Relaxed surfaces of SrGa2O4 (Pnma)

Miller indices refer to the conventional cell with roughly a = 9.2 Å, b = 3.0 Å, c = 10.8 Å. A slab's termination, or an adsorbate's site, needn't be the most stable one. Unless it was free, the lattice is the bulk crystal's, which may come from another functional.

A (011) slab (32 Ga, 64 O and 16 Sr atoms), relaxed in r2SCAN with the first 44 atoms held:
112
Lattice="9.3938 0 0 0 11.2404 0 0 0 26.4705" pbc="T T F"
O 1.063 4.838 11.002
O 3.634 10.458 11.002
Ga 0.614 0.517 11.365
Ga 4.083 6.138 11.365
Sr 6.979 1.016 11.505
Sr 7.111 6.636 11.505
O 4.458 1.635 11.678
O 0.239 7.255 11.678
O 9.155 2.357 11.879
O 4.936 7.977 11.879
Sr 2.282 2.976 12.052
Sr 2.415 8.596 12.052
Ga 5.311 3.475 12.192
Ga 8.78 9.095 12.192
O 8.331 4.774 12.555
O 5.76 10.394 12.555
O 5.388 5.362 12.719
O 8.703 10.983 12.719
Ga 3.948 0.058 12.807
Ga 0.749 5.678 12.807
O 1.904 0.545 12.944
O 2.793 6.165 12.944
O 6.601 2.633 13.527
O 7.49 8.253 13.527
Ga 8.645 3.12 13.663
Ga 5.446 8.74 13.663
O 4.006 3.436 13.751
O 0.691 9.056 13.751
O 1.063 4.024 13.916
O 3.634 9.644 13.916
Ga 4.083 5.323 14.279
Ga 0.614 10.944 14.279
Sr 6.979 0.202 14.418
Sr 7.111 5.822 14.418
O 4.458 0.82 14.591
O 0.239 6.441 14.591
O 9.155 1.543 14.793
O 4.936 7.163 14.793
Sr 2.282 2.162 14.966
Sr 2.415 7.782 14.966
Ga 5.311 2.66 15.105
Ga 8.78 8.281 15.105
O 8.331 3.96 15.468
O 5.76 9.58 15.468
O 6.963 4.034 7.829
O 7.128 9.654 7.829
O 4.247 5.016 7.897
O 0.45 10.636 7.897
Sr 6.875 1.556 8.026
O 0.089 2.624 7.96
Sr 7.216 7.176 8.026
O 4.608 8.244 7.96
Ga 8.739 4.338 8.143
O 0.833 5.401 8.069
Ga 5.352 9.959 8.143
O 3.864 11.021 8.069
Sr 2.479 3.664 8.64
Sr 2.218 9.285 8.64
Ga 0.584 1.014 8.664
Ga 4.113 6.634 8.664
O 4.732 2.354 8.858
O 9.359 7.974 8.858
Ga 5.47 4.143 9.216
Ga 8.621 9.763 9.216
O 8.293 5.397 9.728
O 5.797 11.017 9.728
O 8.556 0.592 9.814
Ga 4.04 0.804 9.803
O 5.534 6.212 9.814
Ga 0.657 6.425 9.803
O 1.922 1.353 9.974
O 2.775 6.973 9.974
O 6.673 3.418 10.691
O 7.417 9.038 10.691
O 4.03 4.278 10.788
O 0.667 9.899 10.788
Ga 8.564 3.951 10.942
Ga 5.526 9.571 10.942
Ga 0.829 4.847 15.529
Ga 3.867 10.467 15.529
O 5.364 4.52 15.682
O 8.727 10.14 15.682
O 2.72 5.38 15.78
O 1.976 11 15.78
O 6.619 1.825 16.497
O 7.472 7.445 16.497
Ga 8.737 2.373 16.668
O 3.859 2.586 16.657
O 1.1 3.401 16.743
Ga 5.354 7.994 16.668
O 0.837 8.206 16.657
O 3.597 9.021 16.743
Ga 3.924 4.655 17.254
Ga 0.773 10.275 17.254
O 0.035 0.824 17.613
O 4.662 6.444 17.613
Ga 5.281 2.164 17.807
Sr 6.915 5.134 17.83
Ga 8.81 7.784 17.807
Sr 7.176 10.754 17.83
Ga 0.655 4.459 18.328
Ga 4.042 10.08 18.328
Sr 2.178 1.622 18.445
O 8.561 3.397 18.402
Sr 2.519 7.242 18.445
O 5.53 9.017 18.402
O 4.786 0.554 18.511
O 9.305 6.174 18.511
O 5.147 3.782 18.574
O 2.431 4.764 18.642
O 8.944 9.402 18.574
O 2.266 10.385 18.642

A (101) slab (16 Ga, 32 O and 8 Sr atoms), relaxed in r2SCAN:
56
Lattice="3.0251 0 0 0 14.3332 0 0 0 30.3397" pbc="T T F"
O 2.269 12.495 7.978
O 2.269 8.755 8.166
Sr 0.756 10.569 8.528
Ga 0.756 13.627 8.54
O 2.269 0.551 8.927
Ga 2.269 7.706 9.536
O 2.269 5.817 9.847
Ga 0.756 4.625 10.357
O 0.756 13.093 10.443
O 2.269 3.376 10.6
Sr 0.756 1.297 10.683
O 0.756 8.068 10.738
O 2.269 10.569 10.721
Ga 2.269 12.503 11.454
Ga 0.756 9.927 11.835
O 0.756 4.91 12.254
Sr 2.269 6.848 12.368
O 0.756 11.736 12.619
O 2.269 14.282 12.665
Ga 2.269 3.694 12.898
O 2.269 9.315 13.059
O 0.756 2.496 13.176
Ga 0.756 0.412 13.869
O 0.756 7.311 14.164
Sr 2.269 11.504 14.504
O 2.269 4.69 14.702
Ga 2.269 8.479 14.88
O 2.269 1.055 15.113
O 0.756 13.278 15.227
Ga 0.756 5.854 15.459
O 0.756 9.643 15.638
Sr 0.756 2.829 15.836
O 2.269 7.022 16.176
Ga 2.269 13.921 16.471
O 2.269 11.837 17.164
O 0.756 5.018 17.281
Ga 0.756 10.639 17.442
O 0.756 0.051 17.675
O 2.269 2.597 17.72
Sr 0.756 7.486 17.972
O 2.269 9.424 18.086
Ga 2.269 4.406 18.504
Ga 0.756 1.83 18.886
O 0.756 3.764 19.618
O 2.269 6.265 19.601
O 0.756 10.958 19.74
Sr 2.269 13.037 19.657
O 2.269 1.24 19.897
Ga 2.269 9.708 19.983
O 0.756 8.516 20.493
Ga 0.756 6.627 20.804
O 0.756 13.782 21.412
Ga 2.269 0.707 21.799
Sr 2.269 3.765 21.812
O 0.756 5.578 22.174
O 0.756 1.838 22.362

A (111) slab (32 Ga, 64 O and 16 Sr atoms), relaxed in r2SCAN with the first 42 atoms held:
112
Lattice="9.8689 0 0 0.9273 11.2021 0 0 0 26.5825" pbc="T T F"
Ga 5.509 7.336 11.323
Sr 3.332 4.344 11.446
O 7.906 4.438 11.351
Sr 3.921 9.935 11.485
O 9.216 9.969 11.615
O 5.403 2.827 11.733
Ga 1.872 7.176 11.713
Ga 9.851 4.766 12.087
O 6.321 9.115 12.067
O 2.508 1.973 12.185
Sr 7.802 2.007 12.314
O 3.818 7.504 12.449
Sr 8.392 7.598 12.354
Ga 6.214 4.606 12.476
O 1.817 10.57 12.597
Ga 4.453 1.323 12.661
O 1.707 5.53 12.865
O 6.178 0.273 12.956
O 6.288 6.494 13.003
Ga 0.816 1.268 13.078
O 9.874 3.182 13.317
O 0.923 8.02 13.265
Ga 9.98 9.934 13.504
O 4.508 4.708 13.579
O 4.618 10.929 13.626
O 9.089 5.672 13.718
Ga 6.343 9.879 13.922
O 8.979 0.632 13.985
O 6.979 3.698 14.134
Ga 4.582 6.596 14.106
Sr 2.404 3.604 14.229
Sr 2.994 9.195 14.268
O 8.288 9.229 14.397
O 4.476 2.087 14.516
Ga 0.945 6.436 14.496
O 5.393 8.375 14.85
Ga 8.924 4.026 14.869
O 1.581 1.233 14.968
Sr 6.875 1.267 15.097
Sr 7.465 6.858 15.136
O 2.89 6.764 15.231
Ga 5.287 3.866 15.259
O 2.628 9.578 7.752
O 5.733 1.116 8.03
O 6.155 6.297 7.998
O 1.327 6.903 8.099
O 0.877 1.679 8.211
Ga 1.635 11.058 8.222
O 7.006 9.504 8.326
Sr 4.358 4.822 8.383
O 9.714 10.543 8.438
Sr 4.71 10.989 8.352
Ga 7.952 11.143 8.514
Ga 6.121 7.931 8.72
Sr 9.192 8.033 8.747
O 8.877 5.327 8.777
Sr 8.776 2.869 9.048
Ga 2.586 8.036 8.967
O 6.375 3.605 9.064
Ga 0.821 5.598 9.425
O 3.511 2.61 9.463
Ga 7.14 5.324 9.644
O 4.52 8.376 9.572
Ga 5.406 2.099 9.802
O 1.736 0.002 9.904
Ga 1.743 1.982 10.099
O 2.675 6.263 10.098
O 7.133 0.814 10.203
O 7.169 7.352 10.213
O 0.968 3.876 10.356
O 1.687 8.774 10.49
O 4.664 0.352 10.769
O 5.415 5.501 10.758
Ga 0.998 10.63 10.884
O 10.026 6.452 10.994
O 9.863 1.366 11.139
Ga 7.278 10.647 11.3
Ga 3.518 0.555 15.282
O 0.933 9.836 15.443
O 0.77 4.75 15.589
Ga 9.798 0.572 15.698
O 5.381 5.701 15.825
O 6.132 10.85 15.814
O 9.109 2.428 16.092
O 9.828 7.326 16.227
O 3.627 3.85 16.369
O 3.663 10.388 16.379
O 8.121 4.939 16.485
Ga 9.053 9.22 16.484
O 9.06 11.2 16.679
Ga 5.39 9.103 16.78
Ga 3.656 5.878 16.938
O 6.276 2.826 17.01
O 7.285 8.592 17.12
Ga 9.976 5.604 17.157
O 4.422 7.597 17.519
Sr 2.02 8.333 17.535
Ga 8.21 3.166 17.615
Sr 1.604 3.169 17.835
O 1.92 5.875 17.805
Ga 4.675 3.271 17.862
Ga 2.845 0.059 18.068
O 1.082 0.659 18.144
Sr 6.086 0.213 18.23
Sr 6.438 6.38 18.199
O 3.79 1.698 18.257
Ga 9.161 0.144 18.361
O 9.919 9.523 18.372
O 9.469 4.299 18.483
O 4.641 4.906 18.584
O 5.063 10.086 18.552
O 8.169 1.624 18.831

A (110) slab (32 Ga, 64 O and 16 Sr atoms), relaxed in r2SCAN with the first 44 atoms held:
112
Lattice="9.8689 0 0 0 10.8257 0 0 0 27.5696" pbc="T T F"
Sr 1.477 3.724 11.605
Sr 6.537 7.102 11.645
O 1.963 7.035 11.761
O 2.764 10.648 12.019
O 8.052 0.789 12.133
Ga 7.997 4.296 12.115
Ga 8.126 9.655 12.157
O 3.548 2.331 12.272
O 8.937 7.744 12.418
Ga 4.359 4.242 12.533
O 4.433 6.202 12.557
Ga 4.488 9.709 12.575
O 9.721 5.235 12.671
O 0.653 1.622 12.929
Sr 5.948 1.689 13.045
Sr 1.139 9.137 13.085
O 6.434 9.203 13.201
O 7.234 5.591 13.459
Ga 2.599 1.116 13.555
O 2.654 4.624 13.573
Ga 2.728 6.584 13.597
O 8.019 3.082 13.712
O 3.539 8.494 13.858
Ga 8.83 1.171 13.973
Ga 8.959 6.529 14.014
O 8.904 10.037 13.997
O 4.323 0.178 14.111
O 5.124 3.791 14.368
Sr 0.55 3.724 14.484
Sr 5.61 7.102 14.525
O 1.036 7.035 14.641
O 1.836 10.648 14.899
O 7.125 0.789 15.013
Ga 7.07 4.296 14.995
Ga 7.198 9.655 15.036
O 2.621 2.331 15.151
O 8.01 7.744 15.298
Ga 3.432 4.242 15.413
O 3.506 6.202 15.436
Ga 3.561 9.709 15.454
O 8.794 5.235 15.55
O 9.595 1.622 15.808
Sr 5.021 1.689 15.924
Sr 0.212 9.137 15.965
O 9.405 5.622 7.676
O 0.305 2.917 8.027
O 0.604 10.194 8.143
Sr 7.354 6.556 8.43
Ga 0.498 1.184 8.51
Sr 2.548 3.818 8.528
Ga 0.833 6.516 8.595
O 7.09 4.021 8.765
O 2.607 6.908 8.865
Ga 9.037 4.148 9.093
O 4.081 10.681 9.094
O 8.791 0.741 9.408
O 4.513 2.636 9.386
Ga 9.1 9.647 9.398
O 9.703 7.813 9.533
O 5.288 6.152 9.647
Sr 6.789 1.795 9.745
Sr 2.226 9.262 9.753
Ga 5.424 4.299 9.856
O 0.757 5.13 9.882
O 7.198 9.151 9.869
Ga 5.395 9.746 9.948
O 1.675 1.555 10.032
Ga 3.603 1.207 10.589
O 8.167 5.667 10.614
Ga 3.572 6.536 10.623
O 3.52 4.628 10.712
O 8.95 3.055 10.826
O 4.468 8.477 10.975
O 9.793 10.008 11.143
Ga 9.654 1.211 11.193
Ga 9.837 6.506 11.205
O 5.344 0.238 11.29
O 6.081 3.788 11.586
O 5.476 9.201 15.984
O 6.214 5.65 16.28
Ga 1.721 1.093 16.365
O 1.764 4.596 16.426
Ga 1.903 6.624 16.376
O 7.089 3.065 16.595
O 2.608 8.467 16.744
Ga 7.986 1.123 16.946
O 8.038 10.041 16.858
O 3.391 0.254 16.956
Ga 7.955 6.62 16.98
O 0.014 6.968 17.537
Ga 6.163 4.333 17.622
O 4.36 3.738 17.701
Ga 6.134 9.712 17.714
O 0.932 10.543 17.688
Sr 9.332 3.849 17.816
Sr 4.769 7.208 17.824
O 6.27 0.739 17.922
O 1.854 2.4 18.037
Ga 2.458 4.234 18.172
O 2.767 6.154 18.161
O 7.045 8.049 18.184
O 7.476 5.268 18.476
Ga 2.521 9.56 18.476
O 8.951 1.495 18.705
O 4.468 9.434 18.804
Ga 0.856 1.103 18.975
Sr 9.01 9.231 19.042
Sr 4.204 1.143 19.14
Ga 1.191 6.596 19.06
O 1.085 4.781 19.427
O 1.383 8.33 19.543
O 2.153 0.209 19.894

A (010) slab (32 Ga, 64 O and 16 Sr atoms), relaxed in r2SCAN with the first 56 atoms held:
112
Lattice="9.3938 0 0 0 10.8257 0 0 0 25.988" pbc="T T F"
O 5.76 0.178 10.725
O 8.703 0.789 10.725
Ga 3.948 1.116 10.725
O 1.904 1.622 10.725
O 6.601 3.791 10.725
Ga 8.645 4.296 10.725
O 4.006 4.624 10.725
O 1.063 5.235 10.725
Ga 4.083 6.584 10.725
Sr 7.111 7.102 10.725
O 0.239 7.744 10.725
O 4.936 8.494 10.725
Sr 2.415 9.137 10.725
Ga 8.78 9.655 10.725
Ga 0.614 1.171 12.238
Sr 6.979 1.689 12.238
O 4.458 2.331 12.238
O 9.155 3.082 12.238
Sr 2.282 3.724 12.238
Ga 5.311 4.242 12.238
O 8.331 5.591 12.238
O 5.388 6.202 12.238
Ga 0.749 6.529 12.238
O 2.793 7.035 12.238
O 7.49 9.203 12.238
Ga 5.446 9.709 12.238
O 0.691 10.037 12.238
O 3.634 10.648 12.238
O 5.76 0.178 13.75
O 8.703 0.789 13.75
Ga 3.948 1.116 13.75
O 1.904 1.622 13.75
O 6.601 3.791 13.75
Ga 8.645 4.296 13.75
O 4.006 4.624 13.75
O 1.063 5.235 13.75
Ga 4.083 6.584 13.75
Sr 7.111 7.102 13.75
O 0.239 7.744 13.75
O 4.936 8.494 13.75
Sr 2.415 9.137 13.75
Ga 8.78 9.655 13.75
Ga 0.614 1.171 15.263
Sr 6.979 1.689 15.263
O 4.458 2.331 15.263
O 9.155 3.082 15.263
Sr 2.282 3.724 15.263
Ga 5.311 4.242 15.263
O 8.331 5.591 15.263
O 5.388 6.202 15.263
Ga 0.749 6.529 15.263
O 2.793 7.035 15.263
O 7.49 9.203 15.263
Ga 5.446 9.709 15.263
O 0.691 10.037 15.263
O 3.634 10.648 15.263
O 4.404 7.854 6.924
O 9.101 8.385 6.924
Sr 6.934 7.192 7.257
Sr 2.237 9.046 7.257
O 5.492 0.071 7.664
O 8.799 0.766 7.725
O 2.142 1.352 7.743
O 6.839 4.061 7.743
O 4.103 4.647 7.725
O 0.795 5.342 7.664
Ga 3.958 6.431 7.891
Ga 8.655 9.808 7.891
Ga 3.91 0.983 8.009
Ga 8.607 4.43 8.009
Sr 6.984 1.758 8.798
Sr 2.287 3.655 8.798
O 2.618 7.086 9.133
O 7.315 9.153 9.133
Ga 0.687 1.089 9.156
O 4.493 2.306 9.238
O 9.19 3.106 9.238
Ga 5.384 4.324 9.156
O 5.384 6.325 9.217
O 0.687 9.913 9.217
O 8.292 5.79 9.274
Ga 0.758 6.44 9.294
Ga 5.455 9.799 9.294
O 3.595 10.448 9.274
O 5.799 0.377 16.714
Ga 3.939 1.027 16.694
Ga 8.636 4.386 16.694
O 1.102 5.036 16.714
O 0.204 7.719 16.75
O 4.901 8.519 16.75
O 8.706 0.912 16.771
O 4.01 4.5 16.771
Ga 4.01 6.502 16.832
Ga 8.707 9.737 16.832
O 2.079 1.673 16.855
O 6.776 3.74 16.855
Sr 7.107 7.171 17.19
Sr 2.41 9.068 17.19
Ga 0.787 6.396 17.979
Ga 5.484 9.843 17.979
Ga 0.739 1.018 18.097
Ga 5.436 4.395 18.097
O 2.555 6.765 18.245
O 7.252 9.474 18.245
O 8.599 5.483 18.324
O 5.291 6.178 18.263
O 0.594 10.06 18.263
O 3.902 10.755 18.324
Sr 7.157 1.779 18.731
Sr 2.46 3.634 18.731
O 0.293 2.441 19.063
O 4.99 2.972 19.063

A (100) slab (32 Ga, 64 O and 16 Sr atoms), relaxed in r2SCAN:
112
Lattice="6.0503 0 0 0 10.8257 0 0 0 34.3198" pbc="T T F"
Sr 5.342 6.548 7.777
Sr 0.912 1.868 7.867
O 2.279 3.798 8.331
O 5.431 3.956 8.295
O 2.228 10.608 8.389
O 5.326 0.344 8.874
O 5.294 8.642 9.13
Ga 3.792 9.87 9.231
Ga 0.824 9.705 9.331
Ga 3.825 4.057 9.391
O 3.908 6.115 9.448
O 0.737 6.254 9.494
Ga 0.864 4.283 9.555
O 2.322 8.501 9.88
O 0.844 2.279 10.352
O 3.777 2.34 10.43
Ga 2.372 6.628 10.46
Ga 5.302 1.181 10.642
O 5.373 4.514 10.908
O 2.278 4.697 10.874
Ga 5.333 6.379 10.901
Ga 2.306 1.202 11.021
O 0.805 10.628 11.035
O 3.749 10.664 11.004
O 3.834 7.075 11.987
O 0.676 7.124 12.066
Sr 2.274 9.061 12.347
Sr 5.286 9.21 12.358
Sr 3.792 3.763 12.535
Sr 0.793 3.721 12.583
O 2.283 1.616 12.915
O 5.311 1.59 12.915
O 2.275 5.272 13.773
O 5.297 5.26 13.76
Ga 0.747 6.566 14.043
Ga 3.784 6.552 14.071
O 0.758 10.037 14.078
O 3.78 10.051 14.076
Ga 0.737 1.16 14.209
Ga 3.81 1.18 14.203
O 2.273 7.767 14.571
O 5.281 7.773 14.585
O 0.76 3.092 15.07
O 3.786 3.093 15.057
Ga 5.291 9.643 15.412
Ga 2.27 9.658 15.393
O 2.267 0.791 15.483
O 5.296 0.775 15.512
Ga 2.27 4.323 15.576
Ga 5.299 4.317 15.575
O 0.754 5.612 15.882
O 3.787 5.606 15.888
O 0.756 9.216 16.698
O 3.777 9.216 16.698
Sr 2.266 7.12 17.092
Sr 5.297 7.114 17.101
Sr 0.759 1.707 17.228
Sr 3.778 1.701 17.219
O 2.269 3.804 17.622
O 5.298 3.803 17.622
O 2.271 0.199 18.438
O 5.288 0.194 18.432
Ga 0.755 9.736 18.744
Ga 3.777 9.73 18.745
O 0.758 6.204 18.837
O 3.779 6.188 18.808
Ga 0.756 4.245 18.927
Ga 3.785 4.23 18.908
O 2.265 8.505 19.25
O 5.289 8.506 19.262
O 0.753 2.354 19.749
O 3.795 2.361 19.735
Ga 2.288 6.573 20.11
Ga 5.265 6.593 20.117
Ga 5.291 1.139 20.249
O 2.268 4.624 20.242
O 5.296 4.638 20.243
Ga 2.278 1.154 20.276
O 0.751 10.685 20.547
O 3.778 10.673 20.56
O 0.742 7.028 21.404
O 3.764 7.003 21.405
Sr 2.232 9.134 21.737
Sr 5.283 9.176 21.784
Sr 0.751 3.649 21.973
Sr 3.79 3.797 21.962
O 2.349 1.711 22.254
O 5.241 1.662 22.333
O 2.22 5.215 23.285
O 5.327 5.251 23.316
Ga 0.719 6.615 23.298
Ga 3.743 0.966 23.419
O 3.702 9.927 23.412
O 0.747 10.11 23.446
Ga 3.773 6.594 23.677
Ga 0.653 1.215 23.86
O 5.298 7.753 23.89
O 2.181 7.692 23.968
O 0.703 3.088 24.44
O 2.288 0.841 24.826
Ga 2.161 9.696 24.765
O 5.167 0.702 24.871
Ga 5.25 9.47 24.929
Ga 2.201 4.292 24.989
Ga 5.283 4.458 25.088
O 3.782 3.229 25.189
O 3.75 5.757 25.445
O 0.797 5.195 25.93
O 0.746 9.211 25.989
O 3.644 9.369 26.024
Sr 3.733 1.135 26.543
Sr 2.113 7.281 26.452
